Relaxed crystal structures

BiGeTe3 (P-31m), relaxed in HSE06+D3:
{"group": "P-31m", "cell": {"a": 7.24, "c": 6.901}, "sites": [["Bi", "2c", "1/3", "2/3", 0], ["Ge", "2e", 0, 0, 0.1737], ["Te", "6k", 0.3376, 0, 0.2903]]}

BiGeTe3 (R-3), relaxed in HSE06+D3:
{"group": "R-3", "cell": {"a": 7.251, "c": 20.635}, "sites": [["Bi", "6c", 0, 0, 0.3331], ["Ge", "6c", 0, 0, 0.058], ["Te", "18f", 0.3371, -0.0006, 0.0968]]}

Bi2Sn3Te6 (R-3m), relaxed in HSE06+D3:
{"group": "R-3m", "cell": {"a": 4.369, "c": 62.288}, "sites": [["Bi", "6c", 0, 0, 0.4528], ["Sn", "3a", 0, 0, 0], ["Sn", "6c", 0, 0, 0.2748], ["Te", "6c", 0, 0, 0.0874], ["Te", "6c", 0, 0, 0.1869], ["Te", "6c", 0, 0, 0.3625]]}
